Relaxed structures from a DFT study of the 180° domain wall on (10-10) in wurtzite Al0.833Ca0.083Si0.083N

They can include metastable forms and reference structures, such as a clean host or a free molecule. Learned potentials proposed many of the starting structures, and made any amorphous part.

The alloy with the wall at one place (Al90Ca9N108Si9), relaxed in r2SCAN+rVV10:
216
Lattice="10.0666 0 0 0 9.4208 0 0.0761 1.5042 24.5287" pbc="T T T"
Al 4.715 2.329 0.897
Al 4.711 5.398 0.939
N 7.83 5.421 0.88
N 2.731 8.527 0.937
Al 4.707 8.528 0.93
N 7.801 2.179 1.02
N 2.826 2.298 0.954
Al 9.81 2.28 0.99
Al 9.797 5.393 1.006
Ca 10.065 8.565 0.951
N 7.651 8.672 1.004
N 2.883 5.397 1.189
N 5.401 0.758 1.728
Si 7.169 0.717 1.788
N 5.37 3.842 1.797
Al 7.218 3.827 1.806
N 5.322 6.956 1.772
Al 7.198 7.019 1.82
Al 2.289 0.724 1.871
N 0.261 3.838 1.854
Al 2.22 3.863 1.897
Al 2.265 6.915 1.944
N 0.458 0.98 2.039
N 0.417 6.723 2.011
N 3.008 0.426 3.563
Al 4.83 0.648 3.574
N 7.744 0.81 3.553
Al 4.748 3.902 3.609
N 2.91 3.998 3.629
N 7.885 6.909 3.599
Al 4.746 6.966 3.579
Al 9.715 0.771 3.657
N 7.759 3.79 3.665
Al 9.722 3.828 3.672
Al 9.776 6.903 3.676
N 2.847 6.981 3.752
N 5.53 8.505 4.189
N 5.426 2.307 4.472
Si 7.217 2.3 4.519
Al 2.213 5.419 4.549
Al 2.141 8.507 4.509
Al 7.306 8.5 4.481
N 0.214 8.566 4.499
Ca 2.19 2.19 4.574
N 10.041 2.289 4.613
N 0.288 5.36 4.614
N 5.334 5.436 4.58
Al 7.22 5.421 4.569
N 7.773 2.29 6.242
Ca 4.669 8.446 6.222
N 7.884 8.488 6.321
Al 9.797 8.543 6.347
Al 4.759 2.277 6.378
Al 9.677 2.28 6.391
Al 9.728 5.329 6.376
Al 4.718 5.386 6.412
N 7.854 5.38 6.369
N 2.747 5.495 6.436
N 2.402 8.441 6.434
N 2.912 2.233 6.67
N 5.511 0.808 7.013
Al 7.276 0.647 7.189
N 5.293 3.839 7.25
Al 7.182 3.842 7.226
N 0.258 6.907 7.241
Si 2.054 6.938 7.225
Al 7.254 6.945 7.249
N 0.191 0.714 7.273
Al 2.134 0.686 7.315
N 0.251 3.806 7.272
Al 2.206 3.821 7.295
N 5.426 6.745 7.403
N 2.243 6.901 8.981
Ca 5.137 0.664 9.113
N 7.322 3.827 9.14
N 2.249 3.893 9.138
Al 0.32 6.913 9.149
N 2.285 0.639 9.189
Al 0.308 0.69 9.157
Al 0.355 3.818 9.158
Al 5.362 3.845 9.166
Al 5.408 6.891 9.213
N 7.414 7.032 9.214
N 7.531 9.979 9.155
Al 7.928 2.232 9.986
Al 2.837 2.337 10.006
N 9.803 2.257 9.999
Al 2.9 5.383 10.019
Al 7.924 5.385 10.037
N 9.806 5.381 10.043
Al 2.831 8.415 9.976
Si 7.97 8.514 9.96
N 9.732 8.489 9.99
N 4.81 5.372 10.081
N 4.686 2.498 10.185
N 4.668 8.236 10.187
N 2.082 8.248 11.611
N 2.142 2.428 11.677
N 7.418 8.414 11.741
Al 0.335 2.279 11.806
N 7.356 2.276 11.793
Al 0.388 5.355 11.833
N 2.286 5.379 11.834
Al 0.305 8.488 11.803
Al 5.401 8.455 11.845
Al 5.428 2.291 11.856
Al 5.332 5.384 11.892
N 7.312 5.493 11.917
Al 2.86 3.768 12.688
Al 7.925 3.811 12.732
N 9.785 3.836 12.707
N 9.677 6.931 12.703
Al 2.835 6.966 12.677
Si 7.936 6.96 12.697
Ca 2.831 10.041 12.724
N 5.142 10.066 12.724
Al 7.886 10.113 12.691
N 9.831 10.071 12.713
N 4.814 3.823 12.806
N 4.787 6.948 12.803
N 2.203 3.543 14.4
N 2.133 7.241 14.368
Al 0.365 3.747 14.495
N 7.361 3.752 14.512
Al 0.32 6.987 14.503
N 7.408 7.108 14.451
N 7.393 10.023 14.547
Al 5.447 3.81 14.579
Al 5.418 6.963 14.561
Al 0.361 10.091 14.56
Al 5.438 10.068 14.552
N 2.167 10.074 14.855
N 9.793 2.206 15.405
Al 7.966 5.296 15.445
Ca 2.826 5.396 15.411
N 9.903 5.392 15.382
Si 7.951 8.601 15.403
Al 2.868 2.206 15.481
N 4.845 2.21 15.456
Al 7.944 2.229 15.46
N 5.077 5.411 15.456
Al 2.862 8.533 15.479
N 4.804 8.502 15.462
N 9.697 8.514 15.46
N 7.298 8.782 17.038
N 7.321 5.173 17.146
Al 0.376 2.248 17.182
N 7.352 2.117 17.307
N 2.294 2.243 17.302
Al 5.424 2.192 17.258
Al 0.412 5.343 17.254
Al 5.491 5.316 17.256
Al 0.434 8.474 17.263
N 2.35 8.469 17.307
Al 5.364 8.537 17.257
N 2.277 5.303 17.549
N 9.744 3.77 17.895
N 4.914 3.758 18.122
Al 2.894 10.087 18.148
Si 7.956 10.092 18.09
N 9.743 10.059 18.106
Al 3.018 3.757 18.194
Al 7.928 3.765 18.158
N 10.106 6.934 18.167
N 4.801 10.07 18.167
Al 2.832 6.894 18.278
N 4.947 6.94 18.325
Ca 7.894 6.954 18.256
N 7.361 9.997 19.801
Ca 0.539 3.875 19.933
Al 5.43 10.029 19.939
N 2.288 10.083 19.918
N 2.816 3.727 20.01
Al 5.306 3.764 19.985
N 7.302 3.806 20.007
Al 0.423 6.948 19.999
Al 0.356 10.072 19.966
N 2.345 6.918 20.093
Si 5.413 6.942 20.091
N 7.107 6.952 20.334
N 9.807 8.497 20.782
N 4.92 2.112 20.906
N 9.772 2.08 20.903
Al 2.994 2.153 20.912
Al 7.939 2.225 20.864
Al 2.982 5.317 20.911
N 4.899 5.463 20.913
N 4.838 8.443 20.872
Al 2.873 8.546 20.863
Al 7.953 8.486 20.938
Al 7.879 5.37 20.973
N 9.684 5.606 20.986
N 2.147 5.069 22.528
N 2.18 8.756 22.53
Al 0.387 2.18 22.638
Al 0.344 8.579 22.575
N 2.316 2.196 22.699
Al 5.443 2.194 22.71
N 7.319 2.213 22.696
Al 0.323 5.303 22.665
Al 5.482 5.394 22.772
N 7.405 8.424 22.822
Al 5.455 8.451 22.761
N 7.415 5.409 22.882
N 9.751 10.068 23.351
N 4.858 3.793 23.526
Al 2.892 3.743 23.55
Al 7.97 3.727 23.619
N 9.851 3.741 23.611
Ca 2.684 6.917 23.573
N 5 6.919 23.626
Si 8.025 6.929 23.624
N 9.845 6.953 23.589
N 4.855 10.042 23.566
Al 2.905 10.077 23.551
Al 7.951 10.103 23.617

The alloy with the wall at one place (Al90Ca9N108Si9), relaxed in r2SCAN+rVV10:
216
Lattice="10.0666 0 0 0 9.4208 0 0.0761 1.5042 24.5287" pbc="T T T"
Al 4.717 2.328 0.903
Al 4.714 5.399 0.95
N 7.832 5.42 0.882
N 2.732 8.526 0.938
Al 4.708 8.527 0.934
N 7.803 2.179 1.022
N 2.828 2.297 0.958
Al 9.813 2.281 0.994
Al 9.8 5.392 1.008
Ca 10.066 8.562 0.955
N 7.653 8.673 1.006
N 2.886 5.398 1.191
N 5.403 0.756 1.734
Si 7.172 0.717 1.792
N 5.372 3.839 1.807
Al 7.219 3.826 1.81
N 5.323 6.959 1.784
Al 7.198 7.018 1.824
Al 2.288 0.722 1.872
N 0.263 3.838 1.857
Al 2.224 3.865 1.901
Al 2.267 6.914 1.95
N 0.457 0.978 2.042
N 0.419 6.72 2.015
N 3.006 0.419 3.561
Al 4.825 0.644 3.574
N 7.742 0.81 3.557
Al 4.748 3.896 3.619
N 2.911 4.001 3.631
N 7.881 6.908 3.601
Al 4.745 6.97 3.594
Al 9.711 0.77 3.659
N 7.758 3.787 3.668
Al 9.722 3.832 3.674
Al 9.772 6.901 3.676
N 2.846 6.98 3.756
N 5.523 8.51 4.216
N 5.42 2.292 4.497
Si 7.213 2.299 4.529
Al 2.133 8.504 4.515
Al 7.304 8.497 4.492
N 0.203 8.561 4.496
Ca 2.197 2.189 4.57
N 10.044 2.292 4.61
N 0.286 5.363 4.623
Al 2.215 5.42 4.559
N 5.341 5.43 4.579
Al 7.228 5.418 4.577
N 7.758 2.299 6.246
Ca 4.657 8.512 6.246
N 7.87 8.482 6.328
Al 9.796 8.526 6.343
Al 4.764 2.268 6.411
Al 9.661 2.292 6.377
Al 9.749 5.334 6.39
Al 4.723 5.393 6.396
N 7.859 5.381 6.373
N 2.741 5.493 6.432
N 2.364 8.454 6.431
N 2.897 2.209 6.664
Al 7.282 0.648 7.226
N 5.521 0.833 7.155
N 0.101 0.714 7.266
Al 2.026 0.696 7.332
N 0.276 3.799 7.306
Al 2.204 3.807 7.323
Al 7.173 3.848 7.264
N 5.292 3.853 7.281
N 0.3 6.901 7.313
Si 2.094 6.946 7.26
Al 7.237 6.94 7.263
N 5.415 6.764 7.407
N 2.738 6.941 8.923
N 2.367 0.652 9.124
Ca 4.64 0.688 9.121
Al 9.821 0.654 9.129
Al 4.695 3.839 9.111
N 7.831 3.846 9.067
Al 9.732 3.82 9.098
N 2.77 3.865 9.089
Al 4.73 6.882 9.095
Al 9.748 6.926 9.122
N 7.847 6.998 9.13
N 7.81 9.96 9.185
Al 2.107 8.466 9.938
N 0.176 2.27 10.02
Al 2.103 2.291 9.962
Al 7.239 2.265 9.993
N 0.264 5.379 10
Al 2.189 5.38 9.997
Al 7.155 5.387 9.982
Si 7.241 8.449 9.961
N 0.209 8.463 10.025
N 5.439 2.483 10.102
N 5.267 5.38 10.058
N 5.551 8.272 10.078
N 2.98 8.221 11.524
N 2.896 2.446 11.598
N 7.804 2.239 11.805
Al 9.702 2.212 11.838
Al 4.733 2.356 11.786
Al 4.677 5.345 11.849
N 2.779 5.378 11.825
Al 9.732 5.382 11.799
Al 4.787 8.416 11.767
N 7.759 8.412 11.754
Al 9.727 8.514 11.819
N 7.786 5.483 11.859
N 0.19 3.815 12.63
Al 2.157 3.767 12.6
N 0.212 6.944 12.623
Al 2.163 6.966 12.584
Al 7.228 10.094 12.638
Al 7.233 3.8 12.678
N 5.456 6.908 12.723
Si 7.214 6.951 12.662
Ca 2.463 10.035 12.726
N 0.067 10.053 12.737
N 5.255 10.068 12.665
N 5.335 3.848 12.756
N 2.211 3.509 14.413
N 2.204 7.263 14.394
Al 0.356 3.733 14.519
N 7.414 3.76 14.539
Al 0.357 7.003 14.502
N 7.451 7.086 14.489
N 7.341 10.009 14.542
Al 5.475 3.814 14.622
Al 5.455 6.955 14.621
Al 0.38 10.085 14.588
Al 5.374 10.068 14.577
N 2.202 10.071 14.93
Al 7.953 2.213 15.438
N 9.794 2.193 15.418
Al 8.017 5.303 15.437
Ca 2.818 5.38 15.375
N 9.937 5.399 15.376
Si 7.962 8.598 15.387
Al 2.885 2.211 15.504
N 4.85 2.22 15.465
N 5.054 5.407 15.458
Al 2.893 8.528 15.511
N 4.82 8.493 15.471
N 9.708 8.517 15.466
N 7.317 8.783 17.036
N 7.324 5.179 17.129
Al 0.386 2.251 17.19
N 7.365 2.117 17.301
Al 5.443 2.195 17.27
N 2.302 2.255 17.322
Al 0.436 5.349 17.255
Al 5.495 5.32 17.262
Al 0.449 8.476 17.27
N 2.365 8.467 17.331
Al 5.389 8.541 17.272
N 2.301 5.308 17.537
N 9.754 3.781 17.89
N 4.927 3.76 18.127
Al 7.936 3.771 18.145
Si 7.969 10.094 18.088
N 9.756 10.061 18.112
Al 3.029 3.766 18.201
N 10.12 6.933 18.17
Al 2.902 10.092 18.155
N 4.813 10.073 18.169
Al 2.847 6.893 18.284
N 4.962 6.942 18.328
Ca 7.909 6.951 18.253
N 7.371 10 19.801
Ca 0.545 3.876 19.933
Al 5.44 10.033 19.945
N 2.299 10.087 19.925
N 2.824 3.734 20.016
Al 5.321 3.768 19.99
N 7.314 3.81 20.003
Al 0.435 6.949 20.003
Al 0.367 10.073 19.972
N 2.357 6.918 20.099
Si 5.426 6.944 20.096
N 7.12 6.954 20.333
N 9.817 8.498 20.785
N 4.929 2.116 20.909
N 9.78 2.083 20.906
Al 3.003 2.158 20.916
Al 7.948 2.228 20.863
Al 2.992 5.32 20.919
N 4.91 5.466 20.918
N 4.849 8.445 20.875
Al 2.882 8.548 20.866
Al 7.962 8.489 20.938
Al 7.89 5.372 20.974
N 9.696 5.607 20.99
N 2.155 5.072 22.535
N 2.187 8.758 22.532
Al 0.393 2.182 22.642
Al 0.351 8.58 22.578
N 2.323 2.199 22.703
Al 5.449 2.196 22.714
N 7.325 2.215 22.696
Al 0.331 5.305 22.67
Al 5.49 5.396 22.778
N 7.412 8.426 22.823
Al 5.463 8.453 22.767
N 7.423 5.411 22.883
N 9.757 10.07 23.354
N 4.865 3.795 23.532
Al 2.898 3.745 23.556
Al 7.975 3.728 23.622
N 9.856 3.743 23.614
Ca 2.694 6.92 23.576
N 5.01 6.921 23.635
Si 8.03 6.931 23.626
N 9.849 6.955 23.592
N 4.861 10.044 23.57
Al 2.91 10.079 23.554
Al 7.957 10.106 23.619

The alloy with the wall at one place (Al90Ca9N108Si9), relaxed in r2SCAN+rVV10:
216
Lattice="10.0666 0 0 0 9.4208 0 0.0761 1.5042 24.5287" pbc="T T T"
Al 4.71 2.325 0.902
Al 4.707 5.396 0.948
N 7.824 5.418 0.882
N 2.727 8.523 0.938
Al 4.702 8.524 0.933
N 7.795 2.176 1.022
N 2.822 2.294 0.959
Al 9.804 2.278 0.995
Al 9.792 5.391 1.009
Ca 10.057 8.561 0.955
N 7.644 8.67 1.005
N 2.879 5.396 1.189
N 5.397 0.754 1.732
Si 7.166 0.714 1.792
N 5.366 3.837 1.805
Al 7.213 3.824 1.811
N 5.317 6.956 1.782
Al 7.192 7.016 1.824
Al 2.282 0.72 1.872
N 0.257 3.836 1.857
Al 2.218 3.863 1.9
Al 2.262 6.911 1.949
N 0.451 0.976 2.042
N 0.413 6.718 2.014
N 3.003 0.418 3.56
Al 4.822 0.642 3.572
N 7.739 0.808 3.557
Al 4.745 3.894 3.618
N 2.909 4.001 3.628
N 7.879 6.907 3.602
Al 4.742 6.968 3.593
Al 9.708 0.769 3.661
N 7.755 3.785 3.668
Al 9.719 3.831 3.674
Al 9.769 6.9 3.676
N 2.844 6.979 3.754
N 5.521 8.508 4.214
N 5.419 2.29 4.495
Si 7.212 2.298 4.529
Al 2.132 8.502 4.513
Al 7.302 8.496 4.493
N 0.202 8.559 4.496
Ca 2.196 2.189 4.567
N 10.043 2.292 4.611
N 0.285 5.362 4.622
Al 2.214 5.418 4.558
N 5.34 5.429 4.578
Al 7.227 5.417 4.578
N 7.758 2.3 6.247
Ca 4.659 8.514 6.245
N 7.872 8.482 6.329
Al 9.796 8.525 6.345
Al 4.769 2.268 6.408
Al 9.66 2.294 6.378
Al 9.752 5.333 6.39
Al 4.726 5.393 6.395
N 7.863 5.381 6.374
N 2.745 5.492 6.43
N 2.364 8.453 6.427
N 2.901 2.21 6.659
Al 7.288 0.649 7.233
N 5.526 0.833 7.155
N 0.098 0.715 7.265
Al 2.021 0.699 7.319
N 0.281 3.801 7.31
Al 2.212 3.807 7.324
Al 7.178 3.848 7.267
N 5.297 3.852 7.278
N 0.305 6.898 7.316
Si 2.1 6.945 7.258
Al 7.242 6.94 7.266
N 5.419 6.766 7.401
N 2.749 6.941 8.919
N 2.345 0.658 9.109
Ca 4.623 0.686 9.111
Al 9.836 0.657 9.135
Al 4.71 3.835 9.107
N 7.84 3.845 9.071
Al 9.739 3.826 9.102
N 2.783 3.864 9.089
Al 4.747 6.887 9.093
Al 9.754 6.922 9.124
N 7.856 7 9.133
N 7.824 9.963 9.191
Al 2.111 8.47 9.925
N 0.183 2.283 10.027
Al 2.109 2.292 9.962
Al 7.244 2.264 10.005
N 0.28 5.382 10.022
Al 2.207 5.38 9.998
N 5.297 5.378 10.041
Al 7.187 5.387 9.993
N 0.216 8.454 10.026
Si 7.249 8.454 9.97
N 5.441 2.471 10.097
N 5.556 8.284 10.075
N 2.975 8.264 11.507
N 2.889 2.412 11.603
Al 9.711 2.241 11.834
Al 4.734 2.329 11.78
N 7.809 2.254 11.82
Al 4.712 5.343 11.817
N 2.806 5.377 11.813
Al 9.805 5.389 11.837
Al 4.787 8.448 11.764
N 7.768 8.407 11.758
Al 9.734 8.496 11.81
N 7.831 5.487 11.875
Al 2.22 3.761 12.645
Al 2.245 6.978 12.608
N 0.277 3.812 12.709
N 5.368 3.844 12.739
Al 7.229 3.804 12.71
N 5.484 6.916 12.707
N 0.301 6.968 12.71
Si 7.223 6.951 12.675
N 5.283 10.072 12.707
Al 7.22 10.104 12.676
N 10.088 10.058 12.696
Ca 2.335 10.03 12.758
N 2.9 3.505 14.348
N 2.954 7.296 14.28
N 7.772 7.083 14.438
Al 4.73 3.726 14.493
N 7.849 3.781 14.48
Al 9.767 3.829 14.542
Al 4.754 7.004 14.454
Al 9.803 6.969 14.53
N 7.792 10.003 14.534
Al 9.747 10.054 14.514
Al 4.761 10.117 14.587
N 2.986 10.093 14.917
N 0.257 2.198 15.344
Al 7.191 5.313 15.349
Al 2.221 2.208 15.442
N 5.439 2.24 15.414
Al 7.309 2.24 15.418
N 0.13 5.42 15.397
Ca 2.48 5.408 15.36
N 5.175 5.402 15.351
N 0.31 8.523 15.411
Al 2.271 8.543 15.441
N 5.454 8.49 15.381
Si 7.2 8.589 15.363
N 7.184 5.126 17.139
N 7.336 8.768 17.106
Al 0.317 2.248 17.233
N 2.23 2.236 17.343
Al 5.444 2.188 17.29
Al 0.414 5.35 17.252
Al 5.358 5.299 17.274
Al 0.445 8.462 17.308
N 2.374 8.453 17.334
Al 5.378 8.521 17.306
N 7.384 2.101 17.353
N 2.31 5.298 17.562
N 9.702 3.797 17.881
N 4.866 3.725 18.131
Al 7.897 3.764 18.139
Al 2.896 10.084 18.122
Si 7.978 10.079 18.114
N 9.749 10.052 18.126
Al 2.984 3.73 18.204
Ca 7.898 6.877 18.211
N 10.102 6.921 18.191
N 4.801 10.065 18.153
Al 2.829 6.891 18.293
N 4.912 6.932 18.323
N 7.359 9.998 19.819
Ca 0.515 3.881 19.923
Al 5.428 10.028 19.945
N 2.299 10.075 19.912
N 2.788 3.721 20.023
Al 5.297 3.758 19.992
N 7.29 3.807 20.003
Al 0.415 6.945 20.018
Al 0.37 10.07 19.981
N 2.337 6.913 20.107
Si 5.41 6.935 20.093
N 7.108 6.948 20.304
N 9.806 8.498 20.791
Al 2.981 2.147 20.915
N 4.91 2.109 20.907
N 9.772 2.083 20.904
Al 7.935 2.223 20.864
Al 2.969 5.31 20.918
N 4.891 5.459 20.913
N 4.837 8.437 20.868
Al 2.869 8.543 20.864
Al 7.95 8.479 20.929
Al 7.87 5.369 20.973
N 9.675 5.603 20.999
N 2.143 5.069 22.541
N 2.176 8.757 22.532
Al 0.383 2.181 22.643
Al 0.34 8.579 22.582
N 2.311 2.193 22.706
Al 5.438 2.192 22.712
N 7.314 2.213 22.696
Al 0.319 5.301 22.674
Al 5.475 5.391 22.777
Al 5.454 8.448 22.764
N 7.401 8.418 22.817
N 7.407 5.408 22.881
N 9.745 10.069 23.354
N 4.854 3.79 23.529
Al 2.886 3.74 23.556
Al 7.964 3.725 23.622
N 9.844 3.74 23.616
Ca 2.682 6.919 23.575
N 4.998 6.918 23.631
Si 8.02 6.927 23.625
N 9.839 6.952 23.593
N 4.852 10.039 23.568
Al 2.901 10.075 23.555
Al 7.945 10.101 23.616
